Cubic NaCuZn2H6 from first principles

This crystal was built from NaZnH3 (Pm-3m; itself a randomly generated crystal) by replacing 50% of the Na by Cu in an ordered pattern.

Structure relaxed by PBE in the program VASP. Relaxed separately: the machine-learned potential PET-OMat-S, SCAN (GPAW) and RPBE (GPAW).

Computing times, on virtual CPUs of a shared server
Method | k-points | One run
PBE (VASP) | 8×8×8 | not given
RPBE (GPAW) | 8×8×8 | 2.7 min on 2 CPUs
SCAN (GPAW) | 8×8×8 | 5.7 min on 2 CPUs
PET-OMat-S | n/a | under 1 s on 1 CPU
One run is the wall time to compute the 10-atom cell from scratch, at fixed geometry with those k-points, plus any analysis of its bands, orbitals and charges, which differs between methods.

A machine-learned potential finds that this structure, once disturbed, distorts and gains at least 257 meV per atom. The density of states is a broadened average over interpolated bands, and can be 20% or more from the value at the Fermi level itself.

Property | PBE | PET-OMat-S | SCAN | RPBE
Formation energy (eV/atom) | 0.331 | 0.290 | 0.291 | 0.380
Volume per atom (Å³) | 9.35 | 9.27 | 8.90 | 9.75
Bulk modulus (GPa) | n/a | n/a | 68 | 53
Density of states within 0.4 eV of E_F (states/eV per atom) | 0.12 | n/a | 0.09 | 0.11
Shear modulus (GPa) | n/a | n/a | 4 | 2

It has no band gap in PBE.

At 0 K, PBE finds it unstable, with imaginary vibration at the zone centre (down to 763i cm⁻¹). In PBE it is unstable against its elements.

The crystal is cubic (Fm-3m). Its primitive cell in extended XYZ format, in Å:
10
Lattice="3.6023 0 3.6023 0 3.6023 3.6023 0 -3.6023 3.6023" pbc="T T T"
H 1.801 0 1.801
H 1.801 0 5.403
H 0 1.801 1.801
H 0 -1.801 1.801
H 1.801 -1.801 3.602
H 1.801 1.801 3.602
Cu 0 0 0
Na 0 0 3.602
Zn 1.801 -1.801 5.403
Zn 1.801 1.801 5.403